Relaxed point defects in Ge5TeSe4 (C2/m)

Each is one defect in a periodic cell, named by the atoms that it adds and removes. Nearby atoms may have rearranged, and its site needn't be the most stable one. Unless it was free, the lattice is the bulk crystal's, which may come from another functional.

One Se vacancy (Ge25Se19Te5, charge +2), relaxed in r2SCAN:
49
Lattice="-4.8551 0 8.6119 -6.6722 10.0706 0.0012 -6.6722 -10.0706 0.0012" pbc="T T T"
Ge -6.73 -1.916 0.019
Ge -6.736 2.11 0.028
Ge -6.676 6.207 0.014
Se -1.736 1.886 0.848
Se -8.521 -4.03 0.907
Se -8.378 -0.138 0.884
Se -8.469 3.837 0.907
Se -8.411 7.925 0.864
Ge -10.176 -2.192 1.584
Ge -3.765 4.139 1.644
Ge -3.748 -3.888 1.662
Ge -3.711 0.183 1.732
Ge -10.343 2.227 1.685
Se -5.341 -2.106 2.54
Se -5.344 1.928 2.548
Se -12.004 3.946 2.514
Se -5.354 5.913 2.52
Ge -7.185 -8.046 3.279
Ge -7.283 0.07 3.276
Ge -7.198 -3.921 3.407
Ge -7.235 4.07 3.365
Ge -7.354 8.075 3.408
Te -8.96 -6.186 4.214
Te -9.009 6.001 4.249
Te -9.042 -2.087 4.298
Te -9.037 1.95 4.296
Te -9.092 9.991 4.324
Ge -11.062 -3.938 5.233
Ge -4.36 2.128 5.201
Ge -4.398 -1.959 5.254
Ge -11.126 4.078 5.258
Ge -11.019 0.105 5.422
Se -12.731 5.919 6.042
Se -12.708 -2.152 6.07
Se -12.712 1.914 6.144
Se -6.027 3.91 6.059
Se -5.993 -0.133 6.219
Ge -7.953 -5.894 6.908
Ge -7.939 2.202 6.938
Ge -14.597 -3.903 6.954
Ge -7.921 -1.881 6.957
Ge -14.625 0.18 6.95
Se -9.732 -8.095 7.687
Se -9.69 -4.17 7.693
Se -9.725 -0.101 7.655
Se -9.695 3.912 7.687
Se -9.658 7.922 7.719
Ge -11.413 -6.062 8.496
Ge -4.981 0.088 8.597

One Se vacancy (Ge25Se19Te5, charge -2), relaxed in r2SCAN:
49
Lattice="-4.8551 0 8.6119 -6.6722 10.0706 0.0012 -6.6722 -10.0706 0.0012" pbc="T T T"
Ge -0.079 0.02 0.002
Ge -6.547 5.895 0.038
Ge -6.601 1.604 0.079
Se -8.405 -8.088 0.802
Se -8.58 -4.066 0.823
Se -1.826 -1.935 0.838
Se -8.471 4.141 0.831
Ge -8.5 -0.043 0.899
Ge -10.063 -2.12 1.516
Ge -3.692 4.197 1.606
Ge -10.179 5.876 1.628
Ge -3.508 -0.225 1.689
Ge -10.169 1.687 1.72
Se -5.526 2.029 2.446
Se -5.381 6.01 2.422
Se -5.427 -5.962 2.49
Se -12.016 0.113 2.54
Se -5.365 -1.94 2.631
Ge -7.148 -0.135 3.188
Ge -7.094 3.95 3.293
Ge -7.111 -4.155 3.384
Ge -13.653 1.926 3.441
Ge -13.874 -1.997 3.611
Te -9.077 -6.052 4.221
Te -9.106 -1.977 4.302
Te -15.696 0.067 4.315
Te -9.103 2.037 4.265
Te -9.087 6.085 4.253
Ge -4.299 -2.067 5.008
Ge -11.009 3.863 5.19
Ge -10.86 -4.175 5.309
Ge -10.931 -0.063 5.259
Ge -4.414 1.989 5.366
Se -6.143 -3.979 5.935
Se -12.745 2.089 5.927
Se -12.789 -1.989 6.005
Se -6.102 4.091 5.988
Se -6.1 0.08 6.105
Ge -7.95 -5.947 6.902
Ge -7.854 -2.261 6.905
Ge -7.822 1.767 7.022
Ge -7.894 5.96 6.981
Ge -14.368 -0.328 7.09
Se -9.674 -4.053 7.643
Se -9.791 -7.962 7.688
Se -9.717 0.033 7.728
Se -9.791 4.139 7.664
Se -16.262 -1.958 7.784
Ge -11.477 -6.264 8.58

One Se vacancy (Ge25Se19Te5, charge +1, atomic moments summing to 0.5 μB), loosely relaxed in r2SCAN:
49
Lattice="-4.8551 0 8.6119 -6.6722 10.0706 0.0012 -6.6722 -10.0706 0.0012" pbc="T T T"
Ge -0.089 0.094 0.007
Ge -6.707 2.12 0.013
Se -8.52 -4.045 0.917
Se -8.414 -0.182 0.883
Se -1.738 1.86 0.872
Se -8.442 3.85 0.921
Se -8.382 7.924 0.878
Ge -10.3 -2.031 1.573
Ge -3.756 4.144 1.637
Ge -3.729 -3.891 1.7
Ge -3.702 0.184 1.706
Ge -10.351 2.225 1.677
Se -5.349 1.903 2.544
Se -11.991 3.947 2.544
Se -5.362 5.884 2.528
Se -5.345 -2.129 2.595
Ge -13.918 -1.92 3.298
Ge -7.276 0.062 3.28
Ge -13.849 1.984 3.315
Ge -7.243 4.081 3.349
Ge -7.218 -3.929 3.4
Te -8.986 -6.195 4.247
Te -9.056 -2.09 4.304
Te -9.048 1.921 4.304
Te -8.993 6.015 4.262
Te -9.061 9.986 4.294
Ge -11.045 -3.967 5.233
Ge -4.418 -1.961 5.19
Ge -4.347 2.11 5.231
Ge -11.067 4.139 5.175
Ge -11.029 0.112 5.395
Se -12.718 5.924 6.044
Se -12.686 -6.177 6.1
Se -12.704 -2.185 6.112
Se -12.718 1.903 6.119
Se -6.011 -0.155 6.193
Ge -7.967 -5.907 6.898
Ge -7.932 -1.867 6.926
Ge -14.624 0.21 6.94
Ge -7.939 2.171 6.942
Ge -14.573 -3.899 6.957
Se -9.71 -8.114 7.681
Se -9.705 -4.188 7.714
Se -9.725 -0.115 7.662
Se -9.693 3.879 7.723
Se -9.628 7.908 7.751
Ge -11.559 -5.912 8.544
Ge -11.627 -1.935 8.587
Ge -11.523 6.199 8.611

One Se vacancy (Ge25Se19Te5, charge -3, atomic moments summing to 0.6 μB), relaxed in r2SCAN:
49
Lattice="-4.8551 0 8.6119 -6.6722 10.0706 0.0012 -6.6722 -10.0706 0.0012" pbc="T T T"
Ge -6.625 1.652 0.038
Ge -6.525 5.917 0.023
Se -8.418 -8.065 0.821
Se -8.56 -4.043 0.842
Se -1.843 -1.936 0.841
Se -8.489 4.131 0.835
Ge -8.461 -0.056 0.864
Ge -10.051 -2.09 1.514
Ge -10.337 -5.892 1.635
Ge -10.191 5.861 1.626
Ge -3.53 -0.223 1.678
Ge -10.134 1.686 1.689
Se -5.438 -5.964 2.504
Se -12.059 0.101 2.55
Se -5.501 2.057 2.488
Se -5.408 6.026 2.461
Se -5.38 -1.951 2.62
Ge -7.16 -0.15 3.157
Ge -7.061 3.942 3.321
Ge -7.106 -4.153 3.369
Ge -13.671 1.91 3.432
Ge -13.834 -2.028 3.579
Te -9.094 -6.036 4.246
Te -9.109 -1.98 4.284
Te -15.731 0.059 4.312
Te -9.102 2.044 4.277
Te -9.1 6.082 4.266
Ge -4.286 -2.075 5.056
Ge -10.927 -0.049 5.246
Ge -11 3.852 5.196
Ge -10.857 -4.169 5.308
Ge -4.365 1.934 5.295
Se -6.148 -3.977 5.971
Se -12.8 -1.976 5.996
Se -12.766 2.08 5.973
Se -6.119 4.1 6.009
Se -6.115 0.07 6.115
Ge -7.927 -5.967 6.932
Ge -7.848 -2.261 6.903
Ge -7.815 1.78 7.003
Ge -7.864 5.935 6.962
Ge -14.368 -0.295 7.068
Se -9.79 -7.968 7.688
Se -9.674 -4.046 7.658
Se -16.324 -1.947 7.748
Se -9.732 0.06 7.718
Se -9.778 4.146 7.676
Ge -11.476 -6.272 8.571
Ge -4.904 -0.016 8.597

One Te vacancy (Ge25Se20Te4, charge +2), loosely relaxed in r2SCAN:
49
Lattice="-4.8551 0 8.6119 -6.6722 10.0706 0.0012 -6.6722 -10.0706 0.0012" pbc="T T T"
Ge -6.772 2.172 0.061
Ge -6.699 6.036 0.06
Ge -6.708 10.006 0.079
Se -8.584 0.07 0.663
Se -8.381 3.997 0.846
Se -8.426 8.039 0.805
Se -8.451 -8.012 0.856
Se -8.514 -3.982 0.854
Ge -3.785 0.033 1.622
Ge -10.254 1.871 1.581
Ge -3.552 3.852 1.627
Ge -3.668 -3.791 1.709
Ge -10.3 -2.091 1.653
Se -5.404 -2.062 2.458
Se -12.052 0.056 2.5
Se -5.372 2.009 2.477
Se -5.513 -6.069 2.583
Se -12.185 -3.85 2.572
Ge -7.171 -4.092 3.351
Ge -13.783 -2.082 3.42
Ge -13.731 2.146 3.374
Ge -7.262 3.988 3.37
Ge -7.221 0.074 3.655
Te -9.105 -6.005 4.302
Te -9.106 -1.992 4.292
Te -9.1 2.036 4.284
Te -9.057 6.048 4.257
Ge -11.052 -0.137 5.021
Ge -4.41 2.058 5.233
Ge -11.043 7.929 5.241
Ge -10.937 -4.079 5.295
Ge -11.023 4.089 5.317
Se -5.984 -3.932 5.944
Se -12.787 -1.947 6.015
Se -5.983 3.885 5.963
Se -6.148 0.034 6.06
Se -12.778 2.13 6.054
Ge -14.46 -0.103 6.945
Ge -14.54 3.788 6.937
Ge -7.97 -1.911 7.043
Ge -7.848 1.964 6.96
Ge -8.048 6.095 7.063
Se -9.758 -7.976 7.731
Se -9.8 -3.948 7.717
Se -9.699 4.08 7.712
Se -9.712 8.038 7.701
Se -9.589 -0.009 7.863
Ge -11.464 -6.132 8.587
Ge -11.478 -2.215 8.581

One Te vacancy (Ge25Se20Te4, charge -2), relaxed in r2SCAN:
49
Lattice="-4.8551 0 8.6119 -6.6722 10.0706 0.0012 -6.6722 -10.0706 0.0012" pbc="T T T"
Ge -6.63 -6.265 0.012
Ge -6.798 -9.937 0.081
Ge -6.766 2.082 0.139
Se -8.41 -8.081 0.812
Se -8.586 -3.967 0.848
Se -8.48 3.938 0.842
Se -1.84 -1.907 0.887
Se -8.377 -0.046 0.887
Ge -10.272 -2.158 1.591
Ge -3.764 -4.125 1.664
Ge -10.388 2.157 1.739
Ge -3.747 4.218 1.685
Ge -3.382 -0.425 2.228
Se -5.38 -2.148 2.461
Se -12.155 0.041 2.517
Se -5.496 2.086 2.473
Se -12.035 4.012 2.455
Se -5.395 6.009 2.487
Ge -7.294 0.078 3.339
Ge -7.075 3.896 3.331
Ge -14.094 -1.527 3.527
Ge -7.216 -3.994 3.597
Ge -13.899 1.432 3.686
Te -9.1 -6.101 4.262
Te -9.061 -2.05 4.294
Te -9.095 1.996 4.268
Te -9.138 6.06 4.281
Ge -3.898 -1.728 4.585
Ge -10.819 -4.208 5.252
Ge -11.021 4.245 5.285
Ge -10.9 0.037 5.363
Ge -4.394 2.003 5.406
Se -6.021 3.867 5.932
Se -6.116 -4.059 5.99
Se -12.746 1.883 5.995
Se -12.855 -1.944 6.1
Ge -14.504 -0.013 6.073
Se -6.164 0.048 6.131
Ge -7.873 -5.858 6.941
Ge -14.689 -3.848 7.043
Ge -7.703 1.864 6.996
Ge -7.971 -1.879 7.071
Se -9.851 -8.008 7.707
Se -9.626 -4.082 7.667
Se -9.763 -0.045 7.691
Se -9.813 4.117 7.705
Se -9.701 7.934 7.765
Ge -11.694 -1.818 8.589
Ge -11.327 6.041 8.605

One Te vacancy (Ge25Se20Te4, charge -1, atomic moments summing to 0.6 μB), relaxed in r2SCAN:
49
Lattice="-4.8551 0 8.6119 -6.6722 10.0706 0.0012 -6.6722 -10.0706 0.0012" pbc="T T T"
Ge -6.623 -6.258 0.015
Ge -0.119 0.126 0.062
Ge -6.794 2.084 0.138
Se -8.417 -8.094 0.821
Se -8.594 -3.965 0.845
Se -8.378 -0.036 0.9
Se -8.479 3.95 0.857
Se -1.862 -1.866 0.955
Ge -10.279 -2.165 1.58
Ge -3.78 -4.1 1.677
Ge -10.356 2.206 1.726
Ge -3.744 4.197 1.673
Ge -3.336 -0.335 2.25
Se -5.387 -2.122 2.512
Se -12.113 0.035 2.524
Se -5.505 2.082 2.48
Se -12.033 4.03 2.464
Se -5.392 5.999 2.485
Ge -7.299 0.075 3.337
Ge -7.076 3.895 3.346
Ge -13.891 -1.62 3.464
Ge -7.23 -4.005 3.591
Ge -13.899 1.426 3.62
Te -9.109 -6.122 4.261
Te -9.069 -2.057 4.312
Te -9.089 2.004 4.279
Te -9.167 6.097 4.288
Ge -3.899 -1.67 4.621
Ge -10.816 -4.218 5.244
Ge -11.039 4.236 5.278
Ge -10.912 0.033 5.356
Ge -4.407 2.007 5.403
Se -6.029 3.86 5.949
Se -6.14 -4.092 5.998
Ge -14.54 -0.047 5.999
Se -12.773 1.857 5.996
Se -12.848 -1.929 6.103
Se -6.162 0.01 6.136
Ge -7.894 -5.881 6.937
Ge -14.687 -3.86 7.037
Ge -7.698 1.861 6.99
Ge -7.996 -1.875 7.057
Se -9.86 -8.022 7.719
Se -9.645 -4.081 7.666
Se -9.767 -0.044 7.693
Se -9.813 4.126 7.701
Se -9.701 7.94 7.757
Ge -11.689 -1.815 8.6
Ge -11.311 6.04 8.585

One Te vacancy (Ge25Se20Te4, charge -3, atomic moments summing to 0.6 μB), relaxed in r2SCAN:
49
Lattice="-4.8551 0 8.6119 -6.6722 10.0706 0.0012 -6.6722 -10.0706 0.0012" pbc="T T T"
Ge -6.499 5.927 0.018
Se -8.455 -8.022 0.821
Se -8.502 -3.986 0.823
Se -1.848 -1.963 0.83
Se -8.456 0.079 0.901
Se -8.479 4.132 0.851
Ge -10.271 -2.256 1.61
Ge -3.711 4.099 1.641
Ge -10.306 1.756 1.704
Ge -10.221 5.839 1.669
Ge -3.389 -0.261 1.891
Se -5.376 6.047 2.423
Se -5.45 -5.968 2.516
Se -12.137 0.039 2.522
Se -5.464 2.129 2.478
Se -5.416 -1.909 2.578
Ge -7.115 -0.099 3.306
Ge -7.098 3.882 3.334
Ge -7.062 -4.145 3.46
Ge -13.89 1.643 3.486
Te -9.028 6.134 4.234
Te -9.134 -6.009 4.272
Te -9.119 -1.964 4.257
Ge -15.774 -0.013 4.344
Te -9.105 2.052 4.282
Ge -10.829 4.087 5.111
Ge -10.704 8.116 5.092
Ge -10.74 -8.341 5.208
Ge -10.894 -4.134 5.259
Ge -10.921 -0.113 5.287
Se -6.198 -3.994 6.025
Se -6.11 0.104 6.036
Se -12.852 2.064 6.016
Se -6.129 4.068 6.038
Se -12.759 -1.955 6.106
Ge -14.519 -0.209 6.69
Ge -14.427 -4.213 6.918
Ge -14.393 3.919 6.863
Ge -7.78 -2.172 6.978
Ge -7.671 1.868 6.97
Se -9.813 -8.015 7.668
Se -9.776 -3.924 7.665
Se -9.786 0.076 7.713
Se -9.737 4.127 7.674
Se -9.77 8.146 7.681
Ge -11.482 -2.103 8.463
Ge -11.495 -6.308 8.591
Ge -11.483 1.822 8.6
Ge -11.476 9.956 8.609

One Ge vacancy (Ge24Se20Te5, charge -2), relaxed in r2SCAN:
49
Lattice="-4.8551 0 8.6119 -6.6722 10.0706 0.0012 -6.6722 -10.0706 0.0012" pbc="T T T"
Ge -6.587 -2.107 0.024
Ge -6.607 1.885 0.001
Se -8.476 -8.001 0.884
Se -8.526 -3.899 0.866
Se -1.924 -1.961 0.878
Se -8.555 0.125 0.855
Se -8.507 4.163 0.874
Ge -3.594 -0.189 1.641
Ge -10.186 6.028 1.611
Ge -10.228 -2.162 1.656
Ge -10.283 1.843 1.668
Ge -3.52 3.805 1.665
Se -5.511 -5.927 2.545
Se -12.15 -3.91 2.519
Se -5.489 -1.899 2.533
Se -5.457 2.132 2.548
Se -12.118 0.137 2.62
Ge -7.121 -4.122 3.406
Ge -13.829 -2.095 3.366
Ge -13.782 1.945 3.381
Ge -7.072 3.957 3.448
Ge -7.117 -0.078 3.491
Te -9.144 -9.975 4.295
Te -9.14 -5.967 4.305
Te -9.151 -1.941 4.303
Te -9.137 2.106 4.314
Te -9.13 6.101 4.29
Ge -11.021 -0.043 5.092
Ge -11.004 -4.14 5.242
Ge -4.311 1.985 5.269
Ge -10.993 3.948 5.267
Ge -10.866 7.983 5.347
Se -6.164 -3.876 6.039
Se -12.852 -1.923 6.014
Se -6.189 0.103 6.008
Se -6.149 4.122 6.033
Se -12.847 2.122 6.08
Ge -7.789 -2.119 6.944
Ge -14.536 -0.23 6.931
Ge -7.784 1.845 6.918
Ge -14.615 -3.964 6.977
Ge -14.521 3.851 6.978
Se -9.78 -7.911 7.723
Se -9.814 -3.89 7.709
Se -9.786 0.145 7.743
Se -9.816 4.16 7.715
Se -9.708 8.093 7.689
Ge -11.442 -6.186 8.599
Ge -11.471 5.896 8.61

One interstitial Se atom (Ge25Se21Te5, charge -2), loosely relaxed in r2SCAN:
51
Lattice="-4.8551 0 8.6119 -6.6722 10.0706 0.0012 -6.6722 -10.0706 0.0012" pbc="T T T"
Ge -6.407 -1.944 0.008
Ge -6.597 9.812 0.03
Se -9.243 -6.015 0.195
Se -8.609 4.094 0.806
Se -8.059 -8.537 0.86
Se -1.885 -2.004 0.913
Se -8.261 -3.368 0.954
Se -8.539 0.195 0.967
Ge -10.249 5.934 1.599
Ge -10.131 -1.881 1.733
Ge -3.552 -0.155 1.693
Ge -10.221 1.937 1.73
Ge -4.176 4.073 2.005
Se -5.613 -5.872 2.347
Se -12.196 -3.803 2.611
Se -5.359 -1.9 2.598
Se -5.522 1.889 2.622
Se -12.067 0.08 2.682
Ge -7.178 -3.997 3.25
Ge -13.787 1.887 3.431
Ge -13.788 -2.008 3.522
Ge -7.019 -0.094 3.453
Ge -7.167 4.024 3.505
Te -9.131 -5.961 4.194
Te -15.762 0.02 4.335
Te -9.137 6.037 4.266
Te -9.151 -1.947 4.381
Te -9.146 2.108 4.373
Ge -11.086 3.943 5.105
Ge -11.02 -4.035 5.164
Ge -10.987 -0.06 5.22
Ge -4.268 1.955 5.212
Ge -10.933 7.995 5.378
Se -6.03 4.023 5.795
Se -12.791 -1.948 6.027
Se -6.232 -3.872 6.107
Se -6.013 -0.006 6.091
Se -12.883 2.007 6.14
Ge -7.829 -2.128 7.012
Ge -14.515 -0.108 6.967
Ge -14.567 3.769 6.966
Ge -7.886 5.966 6.966
Ge -7.647 1.99 7.1
Se -10.176 4.167 7.448
Se -9.847 -3.908 7.724
Se -16.347 1.902 7.651
Se -9.586 7.868 7.675
Se -9.654 0.357 7.759
Ge -11.651 5.947 8.453
Ge -11.454 -6.327 8.588
Ge -11.43 1.998 8.58

One interstitial Se atom (Ge25Se21Te5, charge -1, atomic moments summing to 0.7 μB), loosely relaxed in r2SCAN:
51
Lattice="-4.8551 0 8.6119 -6.6722 10.0706 0.0012 -6.6722 -10.0706 0.0012" pbc="T T T"
Se -9.08 -6.209 0.362
Se -8.591 4.131 0.81
Se -8.047 -8.581 0.919
Se -8.314 -3.469 0.908
Se -1.874 -2 0.896
Se -8.512 0.176 0.967
Ge -10.26 5.914 1.6
Ge -10.173 -1.947 1.714
Ge -3.498 -0.135 1.652
Ge -10.235 1.894 1.725
Ge -4.122 4.117 2.018
Se -5.569 -5.869 2.376
Se -12.217 -3.778 2.615
Se -5.415 -1.857 2.595
Se -5.527 2.005 2.642
Se -12.052 0.093 2.69
Ge -7.185 -3.988 3.249
Ge -7.106 -0.08 3.37
Ge -13.798 1.881 3.38
Ge -13.833 -2.028 3.532
Ge -7.163 3.996 3.491
Te -9.148 -5.942 4.245
Te -9.157 6.073 4.302
Te -9.113 -10.007 4.356
Te -9.139 -1.924 4.359
Te -9.154 2.12 4.386
Ge -11.039 -4.043 5.147
Ge -10.989 -0.087 5.185
Ge -11.078 3.94 5.199
Ge -4.268 1.957 5.251
Ge -10.94 7.977 5.303
Se -6.094 4.118 5.821
Se -12.827 -1.951 6.044
Se -6.208 -3.875 6.095
Se -6.072 0.062 6.11
Se -12.844 2.034 6.158
Ge -14.531 -0.148 6.94
Ge -7.828 -2.142 6.991
Ge -7.714 1.913 6.956
Ge -14.522 3.785 6.957
Ge -7.911 5.877 6.961
Se -10.074 4.167 7.535
Se -9.845 -3.867 7.731
Se -16.336 1.949 7.697
Se -9.595 7.944 7.662
Se -9.657 0.31 7.772
Ge -11.638 5.933 8.459
Ge -11.468 9.774 8.54
Ge -11.284 -6.196 8.557
Ge -11.334 -1.957 8.597
Ge -11.443 1.969 8.594

One interstitial Te atom (Ge25Se20Te6, charge -2), loosely relaxed in r2SCAN:
51
Lattice="-4.8551 0 8.6119 -6.6722 10.0706 0.0012 -6.6722 -10.0706 0.0012" pbc="T T T"
Ge -6.943 6.052 0.031
Ge -6.867 2.033 0.107
Se -8.698 -3.392 0.681
Se -1.988 1.307 0.789
Se -8.6 7.795 0.887
Se -8.611 0.277 1.014
Se -8.262 3.989 1.044
Te -7.288 -6.05 1.28
Ge -10.476 -1.932 1.553
Ge -3.946 -0.032 1.573
Ge -3.824 -3.985 1.669
Ge -10.274 -5.928 1.821
Ge -10.393 1.97 1.761
Se -5.475 -2.292 2.54
Se -11.938 -3.982 2.561
Se -12.124 0.225 2.584
Se -5.212 2.04 2.557
Ge -6.956 -4.301 3.388
Ge -7.335 0.17 3.361
Ge -13.665 2.178 3.408
Ge -7.142 4.085 3.373
Ge -7.303 7.982 3.362
Se -11.783 4.006 3.531
Te -9.11 -1.941 4.193
Te -2.463 -0.108 4.227
Te -9.006 5.996 4.188
Te -8.995 2.076 4.328
Te -9.052 -6.081 4.617
Ge -11.013 -0.004 5.028
Ge -11.071 -3.864 5.08
Ge -4.417 -2.024 5.169
Ge -4.284 1.947 5.171
Se -12.722 -1.954 5.885
Ge -11.297 4.048 5.907
Se -6.023 -0.117 5.97
Se -12.552 -6.035 6.19
Se -12.862 1.95 6.294
Se -12.986 5.927 6.366
Ge -8.087 -1.727 6.834
Ge -14.828 -0.234 6.875
Ge -14.541 -4.008 6.99
Ge -7.825 2.106 7.119
Ge -14.666 3.739 7.085
Se -9.715 0.182 7.568
Se -9.751 7.821 7.568
Se -9.996 -3.414 7.718
Se -16.449 1.535 7.692
Ge -10.526 -5.861 7.815
Se -9.244 4.001 8.075
Ge -11.715 -1.756 8.484
Ge -5.092 -0.223 8.483

One interstitial Te atom (Ge25Se20Te6, charge -1, atomic moments summing to 0.6 μB), loosely relaxed in r2SCAN:
51
Lattice="-4.8551 0 8.6119 -6.6722 10.0706 0.0012 -6.6722 -10.0706 0.0012" pbc="T T T"
Ge -6.598 -1.864 0.016
Ge -0.211 -0.079 0.098
Ge -6.842 2.147 0.058
Te -7.388 -5.791 0.533
Se -8.556 3.889 0.832
Se -8.927 -3.43 0.909
Se -8.491 7.831 1.002
Se -8.47 0.069 1.057
Se -1.87 1.523 1.135
Ge -10.233 -5.64 1.611
Ge -3.774 -3.93 1.707
Ge -10.249 1.962 1.74
Ge -10.452 -1.723 1.791
Ge -3.818 -0.021 1.769
Se -12.087 -4.024 2.644
Se -5.49 -2.251 2.585
Se -5.359 1.949 2.566
Se -12.202 0.022 2.803
Ge -7.049 -4.455 2.913
Se -11.903 3.758 3.053
Ge -7.24 4.118 3.414
Ge -13.944 -1.982 3.485
Ge -7.238 0.118 3.451
Ge -13.916 1.913 3.514
Te -9.058 -6.103 4.321
Te -9.107 -2.053 4.341
Te -9.127 5.988 4.335
Te -9.051 1.942 4.481
Te -9.137 9.966 4.458
Ge -4.457 2.06 5.005
Ge -11.143 -3.868 5.104
Ge -10.945 -0.126 5.201
Ge -4.418 -1.941 5.348
Ge -10.99 4.073 5.37
Se -6.206 3.946 5.756
Se -12.773 -2.089 6.105
Se -6.004 -0.002 6.134
Se -12.894 1.929 6.242
Se -12.819 5.913 6.166
Ge -14.335 3.964 6.877
Ge -14.702 -3.883 7.016
Ge -7.973 -1.79 6.993
Ge -7.877 2.194 7.05
Ge -14.64 0.032 7.075
Ge -10.345 -5.996 7.199
Se -9.845 7.893 7.716
Se -9.691 -3.573 7.846
Se -9.688 0.041 7.814
Se -9.578 3.95 7.913
Se -16.393 1.605 8.056
Ge -11.704 6.08 8.583

One interstitial Ge atom (Ge26Se20Te5, charge +4), loosely relaxed in r2SCAN:
51
Lattice="-4.8551 0 8.6119 -6.6722 10.0706 0.0012 -6.6722 -10.0706 0.0012" pbc="T T T"
Ge -6.603 9.879 0.083
Ge -3.874 5.546 0.325
Se -8.502 -7.96 0.805
Se -8.682 4.059 0.849
Se -8.65 0.094 0.88
Se -1.83 -1.927 0.955
Se -8.203 -3.588 1.067
Ge -10.34 5.849 1.579
Ge -3.537 -0.164 1.735
Ge -10.323 1.825 1.663
Ge -10.074 -1.891 1.793
Ge -3.49 3.572 1.857
Se -5.584 -5.934 2.425
Se -5.485 2.177 2.464
Se -12.168 -3.961 2.615
Se -12.199 0.054 2.556
Se -5.391 -1.805 2.652
Ge -7.093 -4.079 3.383
Ge -13.815 -2.104 3.359
Ge -13.838 1.854 3.445
Ge -7.09 4.051 3.386
Ge -7.062 -0.077 3.51
Te -9.118 -5.91 4.272
Te -9.193 2.109 4.261
Te -9.245 6.096 4.328
Te -9.073 -1.879 4.409
Te -2.512 0.076 4.367
Ge -10.994 -4.05 5.117
Ge -11.097 3.894 5.054
Ge -10.952 -8.118 5.315
Ge -10.846 0.009 5.29
Ge -10.967 7.996 5.367
Se -6.129 4.162 5.936
Se -6.143 0.183 6.042
Se -13.006 2.034 5.991
Se -6.188 -3.86 6.134
Se -12.859 -1.929 6.162
Ge -14.299 -4.032 6.578
Ge -7.8 1.937 6.875
Ge -14.558 3.791 6.945
Ge -7.798 -2.121 7.014
Ge -14.546 -0.18 7.001
Se -10.26 3.961 7.532
Se -9.859 -7.936 7.712
Se -9.752 -3.861 7.726
Se -9.7 0.243 7.722
Se -9.83 8.126 7.801
Ge -11.812 5.825 8.507
Ge -11.47 -6.113 8.575
Ge -11.274 -2.002 8.596
Ge -11.447 1.895 8.607

One interstitial Ge atom (Ge26Se20Te5, charge +2), loosely relaxed in r2SCAN:
51
Lattice="-4.8551 0 8.6119 -6.6722 10.0706 0.0012 -6.6722 -10.0706 0.0012" pbc="T T T"
Ge -6.278 -6.063 0.062
Ge -6.632 -2.131 0.064
Ge -6.762 -10.046 0.16
Se -8.576 4.152 0.833
Se -1.83 -1.939 0.942
Se -8.528 0.096 0.943
Se -8.421 -3.739 0.992
Se -8.366 -8.323 1.109
Ge -10.267 5.916 1.634
Ge -10.259 -2.053 1.672
Ge -3.555 -0.164 1.728
Ge -10.266 1.812 1.67
Ge -3.862 4.037 1.913
Se -12.058 -3.998 2.45
Se -5.505 -5.937 2.475
Se -12.088 0.051 2.614
Se -5.419 2.107 2.576
Se -5.475 -1.918 2.668
Ge -7.122 3.973 3.344
Ge -7.135 -4.046 3.365
Ge -13.952 -1.982 3.431
Ge -7.148 -0.111 3.42
Ge -13.778 1.877 3.444
Te -9.081 -6.009 4.292
Te -9.115 -1.916 4.344
Te -9.139 2.109 4.343
Te -9.138 6.068 4.324
Te -15.749 0.027 4.355
Ge -10.934 -4.121 5.157
Ge -10.927 -0.03 5.233
Ge -4.368 2.063 5.222
Ge -10.961 7.944 5.203
Ge -11.008 3.944 5.323
Se -6.02 4.114 5.701
Se -6.17 -3.895 6.08
Se -12.824 -1.928 6.118
Se -6.165 0.062 6.147
Se -12.849 2.059 6.196
Ge -7.925 1.67 6.822
Ge -14.66 -3.725 6.926
Ge -7.746 -2.126 6.941
Ge -14.418 -0.13 6.987
Ge -14.461 3.888 6.987
Se -9.86 -3.971 7.74
Se -16.335 -2.02 7.701
Se -10.019 4.124 7.674
Se -9.782 -7.935 7.764
Se -9.738 0.174 7.767
Ge -13.769 -6.201 8.184
Ge -11.468 1.969 8.575
Ge -11.546 5.965 8.583

One interstitial Ge atom (Ge26Se20Te5, charge +1, atomic moments summing to 0.6 μB), relaxed in r2SCAN:
51
Lattice="-4.8551 0 8.6119 -6.6722 10.0706 0.0012 -6.6722 -10.0706 0.0012" pbc="T T T"
Ge -6.279 -6.024 0.008
Ge -6.627 -2.082 0.03
Ge -13.388 -0.039 0.127
Se -8.569 4.162 0.815
Se -8.424 -3.723 0.919
Se -1.846 -1.955 0.943
Se -8.507 0.133 0.951
Se -8.33 -8.451 1.187
Ge -10.268 5.936 1.639
Ge -10.224 -2.053 1.669
Ge -3.601 -0.197 1.735
Ge -10.284 1.824 1.657
Ge -3.872 4.053 1.9
Se -12.047 -3.976 2.436
Se -5.516 -5.918 2.454
Se -12.074 0.046 2.612
Se -5.421 2.119 2.577
Se -5.485 -1.946 2.664
Ge -7.158 -4.04 3.333
Ge -7.139 -0.102 3.441
Ge -7.112 3.98 3.376
Ge -13.958 -1.974 3.465
Ge -13.742 1.89 3.496
Te -9.095 -6.005 4.279
Te -9.108 -1.907 4.33
Te -9.165 2.123 4.292
Te -9.15 6.088 4.315
Te -15.756 0.035 4.366
Ge -10.946 -4.118 5.149
Ge -10.932 -0.046 5.235
Ge -10.964 7.952 5.236
Ge -4.384 2.091 5.258
Ge -11.03 3.975 5.295
Se -6.032 4.142 5.731
Se -6.197 -3.9 6.066
Se -12.818 -1.918 6.11
Se -6.148 0.094 6.134
Se -12.818 2.067 6.206
Ge -7.944 1.719 6.768
Ge -14.659 -3.807 6.963
Ge -7.782 -2.12 6.96
Ge -14.452 -0.153 6.996
Ge -14.471 3.87 6.979
Se -9.99 4.171 7.642
Se -9.807 -3.886 7.706
Se -16.323 -2.014 7.694
Se -9.778 -7.967 7.755
Se -9.74 0.206 7.757
Ge -13.724 -6.483 8.39
Ge -11.47 1.997 8.59
Ge -11.576 5.944 8.56
